Relaxed structures from a DFT study of a neutral C atom on Si's site in H-covered Si(001)-2×1, strained by −3.0% in its plane

They can include metastable forms and reference structures, such as a clean host or a free molecule. Learned potentials proposed many of the starting structures, and made any amorphous part.

A slab (CH48Si223), relaxed in r2SCAN+rVV10 with the first 64 atoms held:
272
Lattice="14.9135 0 0 0 14.9135 0 0 0 32.5" pbc="T T F"
H 1.111 1.864 6
H 2.618 1.864 6
H 4.839 1.864 6
H 6.346 1.864 6
H 8.568 1.864 6
H 10.074 1.864 6
H 12.296 1.864 6
H 13.803 1.864 6
H 1.111 5.593 6
H 2.618 5.593 6
H 4.839 5.593 6
H 6.346 5.593 6
H 8.568 5.593 6
H 10.074 5.593 6
H 12.296 5.593 6
H 13.803 5.593 6
H 1.111 9.321 6
H 2.618 9.321 6
H 4.839 9.321 6
H 6.346 9.321 6
H 8.568 9.321 6
H 10.074 9.321 6
H 12.296 9.321 6
H 13.803 9.321 6
H 1.111 13.049 6
H 2.618 13.049 6
H 4.839 13.049 6
H 6.346 13.049 6
H 8.568 13.049 6
H 10.074 13.049 6
H 12.296 13.049 6
H 13.803 13.049 6
Si 0 1.864 6.993
Si 3.728 1.864 6.993
Si 7.457 1.864 6.993
Si 11.185 1.864 6.993
Si 0 5.593 6.993
Si 3.728 5.593 6.993
Si 7.457 5.593 6.993
Si 11.185 5.593 6.993
Si 0 9.321 6.993
Si 3.728 9.321 6.993
Si 7.457 9.321 6.993
Si 11.185 9.321 6.993
Si 0 13.049 6.993
Si 3.728 13.049 6.993
Si 7.457 13.049 6.993
Si 11.185 13.049 6.993
Si 0 0 8.38
Si 3.728 0 8.38
Si 7.457 0 8.38
Si 11.185 0 8.38
Si 0 3.728 8.38
Si 3.728 3.728 8.38
Si 7.457 3.728 8.38
Si 11.185 3.728 8.38
Si 0 7.457 8.38
Si 3.728 7.457 8.38
Si 7.457 7.457 8.38
Si 11.185 7.457 8.38
Si 0 11.185 8.38
Si 3.728 11.185 8.38
Si 7.457 11.185 8.38
Si 11.185 11.185 8.38
Si 1.868 0.009 9.769
Si 5.592 0.002 9.769
Si 9.322 0.003 9.762
Si 13.046 0.008 9.775
Si 1.866 3.729 9.765
Si 5.593 3.73 9.769
Si 9.321 3.73 9.763
Si 13.048 3.729 9.771
Si 1.866 7.456 9.765
Si 5.593 7.455 9.769
Si 9.321 7.455 9.763
Si 13.048 7.456 9.771
Si 1.868 11.176 9.769
Si 5.592 11.183 9.769
Si 9.322 11.182 9.763
Si 13.046 11.177 9.775
Si 9.321 1.868 11.148
Si 9.318 5.593 11.149
Si 9.321 9.318 11.148
Si 1.863 13.049 11.14
Si 9.322 13.049 11.141
Si 1.878 1.877 11.164
Si 5.592 1.867 11.16
Si 13.036 1.875 11.174
Si 1.868 5.593 11.15
Si 5.596 5.593 11.161
Si 13.045 5.593 11.161
Si 1.878 9.308 11.164
Si 5.592 9.318 11.16
Si 13.036 9.31 11.174
Si 5.592 13.049 11.153
Si 13.05 13.049 11.152
Si 0.006 1.869 12.538
Si 7.463 1.865 12.537
Si 0.006 5.592 12.534
Si 3.727 5.593 12.546
Si 7.465 5.592 12.546
Si 11.172 5.593 12.546
Si 0.006 9.316 12.538
Si 7.463 9.319 12.537
Si 0.006 13.049 12.533
Si 3.72 13.05 12.531
Si 7.464 13.049 12.531
Si 11.179 13.049 12.531
Si 3.742 1.891 12.569
Si 11.159 1.889 12.567
Si 3.742 9.295 12.569
Si 11.159 9.297 12.567
Si 0.01 0.001 13.919
Si 3.717 0.001 13.919
Si 11.173 0.001 13.919
Si 0.009 3.733 13.924
Si 7.468 3.724 13.931
Si 0.009 7.452 13.924
Si 7.469 7.46 13.931
Si 0.01 11.184 13.919
Si 3.717 11.185 13.919
Si 7.47 11.186 13.917
Si 11.173 11.185 13.92
Si 7.47 14.912 13.916
Si 3.756 3.763 13.975
Si 11.138 3.761 13.971
Si 3.756 7.422 13.975
Si 11.138 7.425 13.972
Si 1.863 0.002 15.326
Si 5.593 -0.001 15.277
Si 13.048 0.002 15.283
Si 1.866 3.732 15.33
Si 13.043 3.734 15.289
Si 1.866 7.454 15.33
Si 13.043 7.452 15.289
Si 1.863 11.184 15.326
Si 5.593 11.187 15.277
Si 9.322 11.187 15.326
Si 13.048 11.183 15.283
Si 9.322 14.912 15.326
Si 5.647 3.786 15.363
Si 9.269 3.779 15.402
Si 5.647 7.399 15.363
Si 9.269 7.406 15.403
Si 5.597 1.865 16.65
Si 1.864 1.865 16.722
Si 9.321 1.864 16.717
Si 13.047 1.866 16.662
Si 1.898 5.592 16.72
Si 12.999 5.593 16.668
Si 1.864 9.32 16.722
Si 5.598 9.321 16.65
Si 9.321 9.321 16.716
Si 13.047 9.319 16.662
Si 1.861 13.049 16.718
Si 5.591 13.049 16.654
Si 9.321 13.049 16.721
Si 13.047 13.049 16.658
Si 5.858 5.592 16.872
Si 9.056 5.592 16.918
Si 3.764 1.87 18.07
Si 7.426 1.95 18.063
Si 11.215 1.87 18.08
Si 14.881 1.865 18.077
Si 3.835 5.593 18.07
C 7.432 5.594 18.066
Si 11.126 5.593 18.083
Si 14.875 5.593 18.068
Si 7.427 9.236 18.063
Si 3.764 9.315 18.07
Si 11.215 9.315 18.08
Si 14.881 9.32 18.077
Si 3.758 13.049 18.069
Si 7.422 13.05 18.068
Si 11.217 13.049 18.077
Si 14.88 13.049 18.073
Si 7.425 3.998 19.241
Si 7.425 7.188 19.241
Si 7.412 0.042 19.442
Si 7.412 11.144 19.442
Si 3.774 0.003 19.452
Si 11.235 0.001 19.463
Si 14.866 -0.001 19.461
Si 3.77 3.736 19.456
Si 11.235 3.735 19.47
Si 14.866 3.734 19.458
Si 3.77 7.449 19.456
Si 11.235 7.45 19.47
Si 14.866 7.452 19.458
Si 3.774 11.183 19.452
Si 11.235 11.184 19.463
Si 14.866 11.187 19.461
Si 9.314 0.002 20.745
Si 9.269 3.784 20.675
Si 9.269 7.401 20.675
Si 9.314 11.184 20.745
Si 1.865 0 20.753
Si 1.861 3.735 20.754
Si 5.65 3.79 20.832
Si 5.65 7.396 20.832
Si 1.861 7.451 20.754
Si 1.865 11.185 20.753
Si 5.599 0.006 20.912
Si 13.056 3.734 20.939
Si 13.056 7.452 20.939
Si 5.599 11.18 20.912
Si 13.053 11.188 20.94
Si 13.053 14.911 20.94
Si 9.273 1.904 22.042
Si 9.273 9.282 22.043
Si 1.855 1.869 22.103
Si 1.862 5.593 22.118
Si 9.328 5.593 22.102
Si 1.855 9.316 22.103
Si 1.871 13.049 22.11
Si 9.319 13.05 22.105
Si 5.621 1.908 22.267
Si 13.052 1.867 22.349
Si 5.591 5.593 22.321
Si 5.621 9.277 22.268
Si 13.052 9.318 22.349
Si 5.604 13.05 22.323
Si 13.057 5.593 22.364
Si 13.062 13.05 22.364
Si 0.096 1.866 23.631
Si 3.662 1.89 23.564
Si 7.538 1.877 23.591
Si 11.056 1.89 23.558
Si 0.101 5.593 23.64
Si 3.645 5.593 23.613
Si 7.545 5.593 23.6
Si 11.09 5.593 23.624
Si 0.096 9.32 23.632
Si 3.662 9.296 23.564
Si 7.538 9.309 23.591
Si 11.056 9.296 23.558
Si 0.115 13.049 23.638
Si 3.657 13.05 23.603
Si 7.545 13.049 23.611
Si 11.09 13.049 23.62
Si 3.111 0.021 24.846
Si 10.498 0.026 24.841
Si 3.112 11.165 24.847
Si 10.498 11.16 24.842
Si 0.714 0.008 24.885
Si 8.109 0.012 24.856
Si 0.689 3.725 24.894
Si 3.082 3.724 24.871
Si 8.112 3.731 24.869
Si 10.503 3.724 24.872
Si 0.689 7.46 24.894
Si 3.082 7.462 24.871
Si 8.112 7.454 24.869
Si 10.503 7.462 24.873
Si 0.714 11.178 24.886
Si 8.109 11.173 24.857
H 3.706 0.038 26.215
H 7.531 0.031 26.232
H 11.09 0.08 26.21
H 3.679 3.709 26.238
H 7.523 3.725 26.24
H 11.092 3.693 26.242
H 3.679 7.478 26.239
H 7.523 7.462 26.241
H 11.093 7.494 26.243
H 3.706 11.147 26.216
H 11.09 11.105 26.211
H 7.531 11.153 26.232
H 0.162 0.009 26.272
H 0.122 3.721 26.274
H 0.121 7.464 26.274
H 0.162 11.175 26.272

A slab (CH48Si223), relaxed in r2SCAN+rVV10 with the first 64 atoms held:
272
Lattice="14.9135 0 0 0 14.9135 0 0 0 32.5" pbc="T T F"
H 1.111 1.864 6
H 2.618 1.864 6
H 4.839 1.864 6
H 6.346 1.864 6
H 8.568 1.864 6
H 10.074 1.864 6
H 12.296 1.864 6
H 13.803 1.864 6
H 1.111 5.593 6
H 2.618 5.593 6
H 4.839 5.593 6
H 6.346 5.593 6
H 8.568 5.593 6
H 10.074 5.593 6
H 12.296 5.593 6
H 13.803 5.593 6
H 1.111 9.321 6
H 2.618 9.321 6
H 4.839 9.321 6
H 6.346 9.321 6
H 8.568 9.321 6
H 10.074 9.321 6
H 12.296 9.321 6
H 13.803 9.321 6
H 1.111 13.049 6
H 2.618 13.049 6
H 4.839 13.049 6
H 6.346 13.049 6
H 8.568 13.049 6
H 10.074 13.049 6
H 12.296 13.049 6
H 13.803 13.049 6
Si 0 1.864 6.993
Si 3.728 1.864 6.993
Si 7.457 1.864 6.993
Si 11.185 1.864 6.993
Si 0 5.593 6.993
Si 3.728 5.593 6.993
Si 7.457 5.593 6.993
Si 11.185 5.593 6.993
Si 0 9.321 6.993
Si 3.728 9.321 6.993
Si 7.457 9.321 6.993
Si 11.185 9.321 6.993
Si 0 13.049 6.993
Si 3.728 13.049 6.993
Si 7.457 13.049 6.993
Si 11.185 13.049 6.993
Si 0 0 8.38
Si 3.728 0 8.38
Si 7.457 0 8.38
Si 11.185 0 8.38
Si 0 3.728 8.38
Si 3.728 3.728 8.38
Si 7.457 3.728 8.38
Si 11.185 3.728 8.38
Si 0 7.457 8.38
Si 3.728 7.457 8.38
Si 7.457 7.457 8.38
Si 11.185 7.457 8.38
Si 0 11.185 8.38
Si 3.728 11.185 8.38
Si 7.457 11.185 8.38
Si 11.185 11.185 8.38
Si 1.864 0 9.759
Si 5.595 0 9.766
Si 9.319 0 9.759
Si 13.049 0 9.765
Si 1.864 3.727 9.757
Si 13.05 3.727 9.763
Si 5.61 3.761 9.792
Si 9.304 3.762 9.786
Si 1.864 7.457 9.755
Si 5.591 7.457 9.769
Si 9.323 7.457 9.762
Si 13.05 7.457 9.761
Si 1.864 11.186 9.757
Si 5.61 11.153 9.792
Si 9.304 11.152 9.786
Si 13.05 11.187 9.763
Si 1.866 1.865 11.139
Si 5.595 1.873 11.145
Si 9.319 1.873 11.133
Si 1.866 5.593 11.134
Si 13.049 5.592 11.144
Si 1.866 9.321 11.134
Si 13.049 9.321 11.145
Si 1.866 13.049 11.139
Si 5.595 13.04 11.145
Si 9.319 13.04 11.133
Si 13.048 1.864 11.151
Si 5.644 5.638 11.212
Si 9.269 5.639 11.201
Si 5.644 9.276 11.212
Si 9.269 9.274 11.201
Si 13.048 13.049 11.151
Si 0.007 1.864 12.526
Si 3.725 1.867 12.526
Si 7.464 1.91 12.522
Si 11.175 1.867 12.526
Si 0.007 5.592 12.522
Si 3.726 5.597 12.517
Si 11.175 5.596 12.515
Si 0.007 9.321 12.522
Si 3.726 9.317 12.517
Si 11.175 9.318 12.515
Si 0.007 13.049 12.526
Si 3.725 13.047 12.526
Si 7.464 13.003 12.522
Si 11.175 13.047 12.526
Si 7.463 5.854 12.718
Si 7.463 9.059 12.718
Si 0.012 0 13.91
Si 3.719 0 13.908
Si 7.469 0 13.894
Si 11.171 0 13.908
Si 0.012 3.729 13.909
Si 3.724 3.734 13.907
Si 11.167 3.734 13.907
Si 7.468 3.813 13.907
Si 0.012 7.456 13.906
Si 3.808 7.457 13.898
C 7.464 7.457 13.89
Si 11.091 7.457 13.895
Si 7.468 11.1 13.907
Si 0.012 11.184 13.909
Si 3.724 11.18 13.907
Si 11.167 11.18 13.907
Si 5.864 7.457 15.055
Si 9.05 7.457 15.088
Si 1.866 0 15.315
Si 5.599 0 15.264
Si 9.315 0 15.31
Si 13.048 0 15.269
Si 1.868 3.73 15.312
Si 5.6 3.729 15.272
Si 9.313 3.728 15.316
Si 13.046 3.73 15.266
Si 1.91 7.457 15.3
Si 13.006 7.457 15.256
Si 1.868 11.184 15.312
Si 5.6 11.185 15.272
Si 9.313 11.185 15.316
Si 13.045 11.183 15.266
Si 5.598 1.862 16.644
Si 13.048 1.866 16.644
Si 5.649 5.65 16.561
Si 13.043 5.599 16.636
Si 9.261 5.651 16.618
Si 5.648 9.264 16.561
Si 9.261 9.262 16.618
Si 13.043 9.314 16.636
Si 13.048 13.048 16.644
Si 5.598 13.052 16.644
Si 1.867 1.866 16.706
Si 9.316 1.862 16.706
Si 1.87 5.6 16.698
Si 1.87 9.314 16.698
Si 1.867 13.048 16.706
Si 9.316 13.051 16.706
Si 3.801 5.629 18
Si 7.423 5.592 18.048
Si 11.172 5.629 17.998
Si 14.882 5.6 18.049
Si 3.8 9.284 18
Si 7.423 9.322 18.048
Si 11.172 9.284 17.998
Si 14.882 9.314 18.049
Si 3.765 1.864 18.057
Si 7.425 1.863 18.066
Si 11.212 1.865 18.056
Si 14.882 1.866 18.058
Si 3.766 13.049 18.057
Si 11.212 13.049 18.056
Si 14.882 13.048 18.058
Si 7.425 13.052 18.066
Si 3.779 0 19.446
Si 11.229 0 19.444
Si 14.868 0 19.443
Si 7.409 3.733 19.443
Si 14.868 3.736 19.435
Si 3.8 3.756 19.405
Si 11.205 3.757 19.403
Si 3.784 7.457 19.433
Si 7.409 7.457 19.436
Si 11.22 7.457 19.43
Si 14.867 7.457 19.443
Si 3.8 11.157 19.405
Si 7.409 11.181 19.443
Si 11.205 11.156 19.402
Si 14.868 11.178 19.435
Si 7.41 0 19.453
Si 1.867 0 20.738
Si 9.322 0 20.747
Si 1.883 3.745 20.71
Si 9.32 3.734 20.737
Si 1.871 7.457 20.731
Si 9.317 7.457 20.739
Si 1.882 11.168 20.71
Si 9.32 11.18 20.737
Si 5.592 0 20.925
Si 13.047 0 20.912
Si 5.591 3.734 20.914
Si 13.031 3.745 20.885
Si 5.595 7.457 20.916
Si 13.042 7.457 20.905
Si 5.591 11.18 20.914
Si 13.031 11.169 20.885
Si 1.876 1.879 22.074
Si 9.323 1.869 22.097
Si 1.87 5.593 22.089
Si 9.319 5.595 22.099
Si 1.87 9.32 22.089
Si 9.319 9.319 22.099
Si 1.877 13.035 22.074
Si 9.323 13.044 22.097
Si 5.591 1.869 22.335
Si 13.039 1.878 22.31
Si 5.593 5.594 22.338
Si 13.043 5.593 22.323
Si 5.593 9.319 22.338
Si 13.043 9.32 22.323
Si 5.591 13.044 22.335
Si 13.039 13.035 22.31
Si 0.092 1.879 23.573
Si 3.631 1.868 23.605
Si 7.552 1.869 23.608
Si 11.095 1.869 23.606
Si 0.092 5.592 23.592
Si 3.633 5.593 23.61
Si 7.551 5.593 23.614
Si 11.092 5.594 23.608
Si 0.092 9.322 23.592
Si 3.633 9.32 23.61
Si 7.551 9.32 23.614
Si 11.092 9.32 23.608
Si 0.092 13.035 23.573
Si 3.631 13.045 23.605
Si 7.552 13.045 23.608
Si 11.095 13.045 23.606
Si 0.65 0 24.828
Si 3.042 0 24.857
Si 8.129 0 24.867
Si 10.523 0 24.866
Si 0.661 3.728 24.861
Si 3.053 3.729 24.873
Si 8.127 3.729 24.878
Si 10.52 3.73 24.875
Si 0.659 7.457 24.86
Si 3.052 7.457 24.872
Si 8.127 7.457 24.879
Si 10.52 7.457 24.876
Si 0.661 11.185 24.861
Si 3.053 11.184 24.873
Si 8.127 11.185 24.878
Si 10.52 11.184 24.875
H 0.055 0 26.197
H 3.606 0 26.239
H 7.55 0 26.243
H 11.102 0 26.242
H 0.068 3.723 26.231
H 3.63 3.728 26.249
H 11.104 3.731 26.248
H 0.07 7.457 26.231
H 3.627 7.457 26.25
H 11.104 7.457 26.249
H 0.068 11.19 26.231
H 3.63 11.186 26.249
H 11.104 11.183 26.248
H 7.546 3.728 26.252
H 7.546 7.457 26.253
H 7.546 11.186 26.252
